Relaxed structures from a DFT study of the Σ5 (310)[001] symmetric tilt grain boundary in fcc Al

They can include metastable forms and reference structures, such as a clean host or a free molecule. Learned potentials proposed many of the starting structures, and made any amorphous part.

One form of the boundary (Al44), relaxed in r2SCAN:
{"group": "Pmmn", "origin": 2, "cell": {"a": 3.995, "b": 28.652, "c": 6.316}, "sites": [["Al", "2a", 0.25, 0.25, 0.0367], ["Al", "2b", 0.25, 0.75, 0.6378], ["Al", "4e", 0.25, 0.0329, 0.0499], ["Al", "4e", 0.25, 0.0771, 0.4489], ["Al", "4e", 0.25, 0.12, 0.852], ["Al", "4e", 0.25, 0.1671, 0.2514], ["Al", "4e", 0.25, 0.2051, 0.644], ["Al", "4e", 0.25, 0.5112, 0.6498], ["Al", "4e", 0.25, 0.5552, 0.2509], ["Al", "4e", 0.25, 0.6, 0.8495], ["Al", "4e", 0.25, 0.6441, 0.4538], ["Al", "4e", 0.25, 0.6874, 0.0479]]}

One form of the boundary (Al44), relaxed in r2SCAN:
{"group": "Pmmn", "origin": 2, "cell": {"a": 3.995, "b": 28.652, "c": 6.316}, "sites": [["Al", "2a", 0.25, 0.25, 0.6378], ["Al", "2b", 0.25, 0.75, 0.0366], ["Al", "4e", 0.25, 0.0112, 0.6498], ["Al", "4e", 0.25, 0.0552, 0.2509], ["Al", "4e", 0.25, 0.1, 0.8495], ["Al", "4e", 0.25, 0.1441, 0.4538], ["Al", "4e", 0.25, 0.1874, 0.0479], ["Al", "4e", 0.25, 0.5329, 0.0499], ["Al", "4e", 0.25, 0.5771, 0.4489], ["Al", "4e", 0.25, 0.62, 0.852], ["Al", "4e", 0.25, 0.6671, 0.2514], ["Al", "4e", 0.25, 0.7051, 0.644]]}

One form of the boundary (Al44), relaxed in r2SCAN:
{"group": "Pmmn", "origin": 2, "cell": {"a": 3.995, "b": 28.652, "c": 6.316}, "sites": [["Al", "2a", 0.25, 0.25, 0.5366], ["Al", "2b", 0.25, 0.75, 0.1378], ["Al", "4e", 0.25, 0.0329, 0.5499], ["Al", "4e", 0.25, 0.0771, 0.9489], ["Al", "4e", 0.25, 0.12, 0.352], ["Al", "4e", 0.25, 0.1671, 0.7514], ["Al", "4e", 0.25, 0.2051, 0.144], ["Al", "4e", 0.25, 0.5112, 0.1498], ["Al", "4e", 0.25, 0.5552, 0.7509], ["Al", "4e", 0.25, 0.6, 0.3495], ["Al", "4e", 0.25, 0.6441, 0.9538], ["Al", "4e", 0.25, 0.6874, 0.5479]]}

The boundary's supercell (Al176), relaxed in r2SCAN:
176
Lattice="7.9893 6.3161 0 -7.9893 6.3161 0 0 0 28.652" pbc="T T T"
Al -0.998 3.482 0.404
Al 2.997 3.481 0.405
Al -0.998 9.797 0.404
Al 2.996 9.797 0.405
Al 0.999 1.579 1.045
Al -2.996 7.895 1.046
Al 0.999 7.895 1.047
Al 4.994 7.895 1.046
Al -4.993 6.005 1.671
Al -0.998 6.005 1.672
Al 2.997 6.006 1.672
Al 6.992 6.006 1.671
Al -2.995 4.125 2.331
Al 1 4.126 2.331
Al 4.995 4.125 2.332
Al 0.999 10.441 2.332
Al -0.998 2.233 2.898
Al -4.992 8.549 2.898
Al -0.998 8.548 2.899
Al 2.997 8.549 2.898
Al -6.99 6.628 3.59
Al -2.996 6.627 3.592
Al 0.999 6.627 3.592
Al 4.995 6.628 3.592
Al -4.993 4.766 4.255
Al -0.998 4.766 4.255
Al 2.998 4.766 4.254
Al -0.997 11.082 4.255
Al -2.995 2.868 4.83
Al 0.999 2.867 4.828
Al -2.995 9.183 4.829
Al 1 9.182 4.828
Al -0.997 0.935 5.334
Al -4.994 7.251 5.334
Al -0.999 7.251 5.334
Al 2.997 7.251 5.333
Al -0.998 3.404 6.621
Al 2.995 3.404 6.621
Al -2.996 5.459 6.623
Al 0.999 5.458 6.619
Al 4.994 5.456 6.616
Al -0.997 9.72 6.62
Al 2.996 9.72 6.621
Al 0.999 11.776 6.625
Al -1 0.933 7.908
Al -4.993 7.25 7.908
Al -0.998 7.249 7.907
Al 2.996 7.249 7.908
Al -2.997 2.865 8.414
Al 0.999 2.865 8.414
Al -2.995 9.181 8.411
Al 0.998 9.181 8.414
Al -4.995 4.764 8.987
Al -0.999 4.763 8.987
Al 2.996 4.764 8.988
Al -0.999 11.08 8.987
Al -2.997 6.626 9.65
Al 0.998 6.625 9.65
Al -6.991 6.625 9.65
Al 4.993 6.625 9.65
Al -0.999 2.23 10.344
Al -4.994 8.546 10.344
Al -0.999 8.546 10.343
Al 2.996 8.546 10.343
Al -2.996 4.123 10.91
Al 0.998 4.123 10.912
Al 4.993 4.122 10.911
Al 0.998 10.438 10.911
Al -4.994 6.003 11.571
Al -1 6.004 11.571
Al 2.996 6.003 11.571
Al 6.99 6.002 11.571
Al 0.998 1.576 12.196
Al -2.997 7.892 12.196
Al 0.998 7.892 12.195
Al 4.993 7.892 12.196
Al -0.999 3.479 12.838
Al 2.995 3.479 12.838
Al -0.999 9.794 12.837
Al 2.996 9.794 12.838
Al -2.997 5.373 13.461
Al 0.998 5.373 13.461
Al 4.993 5.373 13.461
Al 0.998 11.688 13.461
Al -0.999 0.941 14.107
Al -4.994 7.257 14.107
Al -0.999 7.257 14.108
Al 2.996 7.257 14.107
Al -2.996 2.835 14.731
Al 0.998 2.835 14.73
Al -2.997 9.151 14.731
Al 0.998 9.15 14.73
Al -4.994 4.737 15.372
Al -0.999 4.738 15.373
Al 2.996 4.738 15.372
Al -0.999 11.053 15.371
Al -6.992 6.626 15.997
Al -2.997 6.626 15.998
Al 0.998 6.627 15.998
Al 4.993 6.627 15.997
Al -0.999 2.191 16.657
Al -4.995 8.507 16.658
Al -1 8.507 16.657
Al 2.995 8.507 16.657
Al -2.997 4.083 17.224
Al 0.998 4.084 17.225
Al 4.992 4.084 17.224
Al 0.998 10.399 17.224
Al -4.995 6.004 17.918
Al -0.999 6.005 17.918
Al 2.996 6.006 17.918
Al 6.99 6.004 17.916
Al 0.997 1.55 18.581
Al -2.998 7.866 18.58
Al 0.998 7.866 18.581
Al 4.993 7.867 18.581
Al -1 3.45 19.154
Al 2.995 3.449 19.155
Al -0.999 9.766 19.154
Al 2.995 9.764 19.155
Al -2.997 5.382 19.659
Al 0.999 5.382 19.66
Al 4.994 5.382 19.66
Al 0.997 11.697 19.66
Al -2.996 2.913 20.947
Al 0.997 2.913 20.946
Al -4.994 7.176 20.942
Al -0.999 7.174 20.945
Al 2.996 7.173 20.949
Al -2.995 9.228 20.947
Al 0.998 9.228 20.947
Al -0.999 0.856 20.951
Al -2.996 5.384 22.234
Al 0.998 5.384 22.233
Al 4.993 5.382 22.234
Al 1 11.699 22.234
Al -0.998 3.451 22.74
Al 2.995 3.451 22.737
Al -0.999 9.767 22.74
Al 2.997 9.767 22.74
Al 0.999 1.552 23.313
Al -2.996 7.869 23.314
Al 0.999 7.869 23.313
Al 4.995 7.868 23.313
Al -4.993 6.007 23.976
Al -0.998 6.007 23.976
Al 2.997 6.006 23.976
Al 6.991 6.007 23.976
Al -2.996 4.086 24.669
Al 0.999 4.087 24.669
Al 4.994 4.086 24.67
Al 0.999 10.402 24.67
Al -0.998 2.194 25.237
Al -4.993 8.51 25.237
Al -0.998 8.509 25.238
Al 2.996 8.509 25.236
Al -6.99 6.63 25.897
Al -2.996 6.629 25.897
Al 1 6.629 25.897
Al 4.994 6.629 25.897
Al -4.993 4.741 26.522
Al -0.998 4.741 26.521
Al 2.997 4.74 26.522
Al -0.998 11.056 26.522
Al -2.996 2.838 27.164
Al 0.999 2.838 27.163
Al -2.995 9.153 27.164
Al 0.999 9.153 27.164
Al -0.998 0.944 27.787
Al -4.993 7.26 27.787
Al -0.998 7.259 27.787
Al 2.997 7.259 27.787
Al -2.996 5.375 28.433
Al 0.999 5.375 28.434
Al 4.994 5.376 28.433
Al 0.999 11.691 28.433

The boundary's supercell (Al174), relaxed in r2SCAN:
174
Lattice="7.9893 6.3161 0 -7.9893 6.3161 0 0 0 28.652" pbc="T T T"
Al -1 3.478 0.406
Al 2.995 3.482 0.407
Al -0.999 9.796 0.407
Al 2.999 9.796 0.405
Al 0.999 1.577 1.044
Al -2.995 7.891 1.043
Al 0.998 7.895 1.044
Al 4.993 7.89 1.05
Al -4.988 5.999 1.668
Al -1.007 6.001 1.668
Al 2.996 6.004 1.668
Al 6.994 6.004 1.667
Al -2.996 4.12 2.332
Al 0.997 4.116 2.334
Al 4.993 4.117 2.316
Al 0.999 10.433 2.336
Al -0.995 2.23 2.893
Al -4.996 8.542 2.892
Al -0.997 8.54 2.893
Al 2.994 8.548 2.896
Al -6.981 6.616 3.582
Al -2.996 6.624 3.587
Al 0.991 6.617 3.585
Al 4.994 6.613 3.594
Al 2.989 4.756 4.238
Al -0.99 11.075 4.241
Al -4.987 4.759 4.256
Al -1.007 4.76 4.258
Al -2.993 2.849 4.826
Al 0.997 2.859 4.836
Al -2.996 9.183 4.8
Al 0.999 9.18 4.843
Al -0.975 0.929 5.324
Al -4.998 7.238 5.333
Al -0.997 7.243 5.333
Al 2.978 7.242 5.325
Al -1.002 3.401 6.621
Al 3.033 3.403 6.621
Al 1.02 5.445 6.615
Al -2.995 5.459 6.619
Al -1.045 9.726 6.621
Al 3.006 9.717 6.621
Al 0.97 11.751 6.618
Al -0.975 0.927 7.917
Al -4.998 7.236 7.908
Al -0.996 7.241 7.909
Al 2.978 7.24 7.916
Al -2.993 2.847 8.415
Al 0.996 2.859 8.405
Al -2.996 9.181 8.442
Al 0.999 9.18 8.399
Al -4.987 4.758 8.986
Al -1.007 4.759 8.984
Al 2.988 4.755 9.004
Al -0.99 11.074 9.001
Al 4.994 6.611 9.648
Al -6.981 6.615 9.659
Al -2.996 6.623 9.655
Al 0.99 6.615 9.657
Al -0.996 2.229 10.348
Al -4.996 8.54 10.349
Al -0.997 8.538 10.348
Al 2.994 8.546 10.345
Al -2.996 4.118 10.909
Al 0.997 4.115 10.907
Al 4.992 4.115 10.925
Al 0.999 10.431 10.905
Al -4.988 5.998 11.573
Al -1.008 5.999 11.573
Al 2.996 6.002 11.573
Al 6.994 6.002 11.575
Al 0.999 1.576 12.197
Al -2.995 7.89 12.198
Al 0.998 7.893 12.197
Al 4.993 7.889 12.192
Al -1.001 3.476 12.835
Al 2.995 3.48 12.835
Al -1 9.794 12.834
Al 2.999 9.794 12.836
Al -2.996 5.369 13.458
Al 1.002 5.374 13.46
Al 4.99 5.371 13.465
Al 0.999 11.686 13.457
Al -1 0.944 14.11
Al -4.99 7.259 14.102
Al -1.002 7.257 14.107
Al 2.996 7.261 14.109
Al -2.999 2.836 14.731
Al 0.999 2.836 14.733
Al -2.995 9.15 14.733
Al 1 9.155 14.732
Al -4.993 4.742 15.376
Al -0.998 4.738 15.37
Al 2.995 4.741 15.369
Al -0.999 11.055 15.37
Al -6.994 6.628 15.993
Al -2.996 6.628 15.994
Al 1.007 6.631 15.994
Al 4.988 6.633 15.994
Al -4.993 8.515 16.642
Al -0.999 2.199 16.662
Al -0.997 8.516 16.66
Al 2.996 8.512 16.658
Al -2.994 4.084 17.222
Al 0.997 4.092 17.219
Al 4.996 4.091 17.218
Al 0.995 10.402 17.219
Al -4.994 6.019 17.92
Al -0.991 6.015 17.911
Al 2.996 6.008 17.913
Al 6.981 6.016 17.908
Al 0.99 1.557 18.567
Al -2.989 7.876 18.564
Al 1.007 7.872 18.584
Al 4.987 7.873 18.582
Al 2.996 3.449 19.126
Al -0.999 3.452 19.169
Al -0.997 9.773 19.162
Al 2.993 9.783 19.152
Al -2.978 5.39 19.651
Al 0.997 5.39 19.659
Al 4.998 5.394 19.659
Al 0.975 11.703 19.65
Al -0.97 0.882 20.944
Al -3.006 2.916 20.947
Al 1.045 2.906 20.947
Al -1.02 7.187 20.941
Al 2.995 7.174 20.945
Al -3.033 9.229 20.947
Al 1.002 9.231 20.947
Al -2.978 5.392 22.242
Al 0.996 5.391 22.235
Al 4.998 5.396 22.234
Al 0.975 11.705 22.243
Al -0.999 3.453 22.725
Al -0.996 9.774 22.731
Al 2.993 9.785 22.741
Al 2.996 3.451 22.768
Al 0.99 1.558 23.327
Al -2.988 7.877 23.33
Al 1.007 7.873 23.31
Al 4.987 7.875 23.312
Al -4.994 6.021 23.974
Al -0.99 6.017 23.983
Al 2.996 6.01 23.981
Al 6.981 6.018 23.985
Al -2.994 4.086 24.671
Al 0.997 4.094 24.674
Al 4.996 4.092 24.675
Al 0.996 10.403 24.674
Al -0.999 2.201 25.231
Al -0.997 8.518 25.233
Al 2.996 8.514 25.235
Al -4.992 8.517 25.251
Al -6.994 6.63 25.901
Al -2.996 6.63 25.899
Al 1.008 6.633 25.899
Al 4.988 6.634 25.899
Al -4.993 4.744 26.518
Al -0.998 4.739 26.523
Al 2.995 4.742 26.524
Al -0.999 11.057 26.523
Al -2.999 2.838 27.162
Al 1 2.838 27.16
Al -2.995 9.152 27.161
Al 1.001 9.156 27.161
Al -0.999 0.946 27.783
Al -4.99 7.261 27.791
Al -1.002 7.259 27.786
Al 2.996 7.263 27.784
Al -2.996 5.371 28.435
Al 1.002 5.375 28.433
Al 4.99 5.373 28.428
Al 1 11.688 28.436

The boundary's supercell (Al178), relaxed in r2SCAN:
178
Lattice="7.9893 6.3161 0 -7.9893 6.3161 0 0 0 28.652" pbc="T T T"
Al -1.005 3.535 0.362
Al 3 3.533 0.369
Al -0.991 9.862 0.381
Al 2.989 9.858 0.384
Al 0.999 1.631 1.032
Al -2.991 7.957 0.989
Al 0.999 7.961 1.023
Al 4.986 7.959 0.986
Al -5.013 6.063 1.65
Al -0.979 6.056 1.612
Al 2.976 6.061 1.607
Al 7.01 6.063 1.655
Al 1 4.212 2.22
Al -3.001 4.164 2.278
Al 4.998 4.166 2.275
Al 0.999 10.519 2.333
Al -1.008 2.285 2.855
Al -4.983 8.597 2.859
Al -0.978 8.6 2.864
Al 2.975 8.599 2.865
Al -2.941 6.67 3.429
Al 4.938 6.672 3.43
Al 0.997 6.657 3.581
Al -6.988 6.722 3.686
Al -4.989 4.796 4.22
Al -1.038 4.814 4.212
Al 3.034 4.814 4.205
Al -1 11.113 4.224
Al 0.999 3.095 4.635
Al -3.007 2.941 4.767
Al 0.999 9.207 4.823
Al -2.985 9.259 4.768
Al -4.677 7.226 5.295
Al 6.687 7.231 5.29
Al -1.049 7.264 5.296
Al 3.039 7.263 5.295
Al 1.003 1.299 6.458
Al -0.956 3.358 6.584
Al 2.955 3.361 6.585
Al 0.995 5.488 6.552
Al -1.043 9.642 6.609
Al 3.042 9.648 6.607
Al -2.942 5.369 6.674
Al 4.947 5.368 6.661
Al 0.997 11.379 6.939
Al -4.838 7.156 7.918
Al -1.008 7.182 7.888
Al 3.007 7.179 7.885
Al 6.842 7.159 7.918
Al -2.988 2.819 8.412
Al -3.003 9.133 8.415
Al 1 9.052 8.439
Al 0.999 2.887 8.524
Al -4.977 4.685 9.005
Al -1.008 4.702 8.968
Al 3.007 4.701 8.975
Al -1.012 11.002 9.005
Al 1.001 6.534 9.628
Al -6.989 6.569 9.582
Al -2.958 6.555 9.692
Al 4.957 6.556 9.693
Al -1.001 2.163 10.342
Al -4.991 8.477 10.339
Al -0.998 8.48 10.332
Al 2.998 8.479 10.329
Al -2.984 4.049 10.906
Al 1 4.076 10.946
Al 4.984 4.054 10.913
Al 0.999 10.381 10.902
Al -5.002 5.94 11.551
Al -0.99 5.934 11.555
Al 2.99 5.94 11.569
Al 7.001 5.943 11.55
Al 0.998 1.506 12.178
Al -2.999 7.828 12.188
Al 1.003 7.827 12.165
Al 4.995 7.83 12.195
Al -0.999 3.413 12.829
Al 2.993 3.411 12.819
Al -0.998 9.738 12.821
Al 3.001 9.729 12.809
Al -2.996 5.307 13.431
Al 0.999 5.312 13.449
Al 4.999 5.314 13.441
Al 0.995 11.63 13.442
Al -0.996 0.877 14.092
Al -5 7.194 14.083
Al -0.999 7.193 14.051
Al 3.001 7.199 14.086
Al -2.989 2.774 14.71
Al 0.991 2.77 14.707
Al -3 9.099 14.695
Al 1.005 9.097 14.688
Al -4.986 4.673 15.312
Al -0.999 4.671 15.349
Al 2.991 4.675 15.315
Al -0.999 11.001 15.358
Al -2.976 6.571 15.933
Al 0.979 6.576 15.938
Al -7.01 6.569 15.981
Al 5.013 6.57 15.976
Al -1 8.42 16.546
Al -4.998 8.466 16.601
Al 3.001 8.468 16.604
Al -0.999 2.113 16.659
Al -2.975 4.034 17.191
Al 0.978 4.032 17.19
Al 4.983 4.036 17.185
Al 1.008 10.347 17.181
Al -4.938 5.96 17.756
Al 2.941 5.963 17.755
Al -0.997 5.975 17.907
Al 6.988 5.911 18.012
Al 1 1.519 18.55
Al -3.034 7.818 18.531
Al 1.038 7.818 18.537
Al 4.989 7.836 18.546
Al -0.999 9.537 18.961
Al -0.999 3.425 19.149
Al 2.985 3.373 19.094
Al 3.007 9.691 19.093
Al -6.687 5.401 19.616
Al -3.039 5.369 19.621
Al 1.049 5.369 19.622
Al 4.677 5.406 19.621
Al -1.003 11.333 20.784
Al -3.042 2.985 20.933
Al 1.043 2.99 20.935
Al -0.995 7.144 20.878
Al -2.955 9.272 20.911
Al 0.956 9.274 20.91
Al -4.947 7.265 20.987
Al 2.942 7.263 21
Al -0.997 1.253 21.265
Al -6.842 5.474 22.244
Al -3.007 5.453 22.211
Al 1.008 5.45 22.214
Al 4.838 5.476 22.244
Al 3.003 3.499 22.741
Al 2.988 9.813 22.738
Al -1 3.581 22.765
Al -0.999 9.746 22.85
Al 1.012 1.63 23.331
Al -3.007 7.931 23.301
Al 1.008 7.931 23.294
Al 4.977 7.947 23.331
Al 6.989 6.064 23.908
Al -4.957 6.076 24.019
Al -1.001 6.098 23.954
Al 2.958 6.078 24.018
Al -2.998 4.153 24.655
Al 0.998 4.152 24.658
Al 4.991 4.156 24.665
Al 1.001 10.469 24.668
Al -0.999 2.251 25.228
Al -4.984 8.578 25.239
Al 2.984 8.583 25.232
Al -1 8.556 25.272
Al -7.001 6.69 25.876
Al -2.99 6.692 25.895
Al 0.99 6.698 25.881
Al 5.002 6.692 25.877
Al -4.995 4.803 26.521
Al -1.003 4.805 26.491
Al 2.999 4.804 26.514
Al -0.998 11.126 26.504
Al -3.001 2.904 27.135
Al 0.998 2.895 27.147
Al -2.993 9.221 27.145
Al 0.999 9.219 27.155
Al -0.995 1.002 27.768
Al -4.999 7.319 27.767
Al -0.999 7.32 27.775
Al 2.996 7.325 27.757
Al -3.001 5.433 28.412
Al 0.999 5.439 28.377
Al 5 5.438 28.409
Al 0.996 11.755 28.418

The cleaved cell (Al44), relaxed in r2SCAN with forces of up to 0.10 eV/Å left:
44
Lattice="3.9947 0 0 0 6.3161 0 0 0 41.652" pbc="T T F"
Al 2.997 3.562 7.108
Al 0.999 5.394 7.592
Al 2.997 1.018 8.156
Al 0.999 2.884 8.907
Al 2.997 4.8 9.55
Al 0.999 0.368 10.108
Al 2.997 2.231 10.772
Al 0.999 4.122 11.423
Al 2.997 6.029 12.053
Al 0.999 1.598 12.685
Al 2.997 3.51 13.335
Al 0.999 5.42 13.957
Al 2.997 1.003 14.595
Al 0.999 2.902 15.22
Al 2.997 4.801 15.854
Al 0.999 0.38 16.493
Al 2.997 2.269 17.158
Al 0.999 4.159 17.728
Al 2.997 6.081 18.41
Al 0.999 1.627 19.057
Al 2.997 3.526 19.655
Al 0.999 5.48 20.18
Al 0.999 2.933 21.451
Al 2.997 0.877 21.612
Al 0.999 5.362 22.758
Al 2.997 3.425 23.268
Al 0.999 1.538 23.84
Al 2.997 5.991 24.49
Al 0.999 4.048 25.182
Al 2.997 2.17 25.769
Al 0.999 0.284 26.418
Al 2.997 4.697 27.055
Al 0.999 2.793 27.689
Al 2.997 0.879 28.318
Al 0.999 5.29 28.968
Al 2.997 3.403 29.598
Al 0.999 1.491 30.229
Al 2.997 5.915 30.88
Al 0.999 4.055 31.545
Al 2.997 2.171 32.107
Al 0.999 0.252 32.745
Al 2.997 4.697 33.492
Al 0.999 2.759 34.059
Al 2.997 0.927 34.544
